Relaxed crystal structures

MnFe4Sb12 (Im-3), relaxed in r2SCAN:
{"group": "Im-3", "cell": {"a": 9.183}, "sites": [["Mn", "2a", 0, 0, 0], ["Fe", "8c", 0.25, 0.25, 0.25], ["Sb", "24g", 0, 0.3319, 0.1575]]}

MnFeAs (F-43m), relaxed in r2SCAN:
{"group": "F-43m", "cell": {"a": 5.619}, "sites": [["As", "4a", 0, 0, 0], ["Mn", "4b", 0.5, 0.5, 0.5], ["Fe", "4c", 0.25, 0.25, 0.25]]}

MnFeCo4Si2 (P4/mmm), relaxed in r2SCAN:
{"group": "P4/mmm", "cell": {"a": 3.947, "c": 5.599}, "sites": [["Mn", "1a", 0, 0, 0], ["Fe", "1d", 0.5, 0.5, 0.5], ["Si", "1b", 0, 0, 0.5], ["Si", "1c", 0.5, 0.5, 0], ["Co", "4i", 0, 0.5, 0.2549]]}
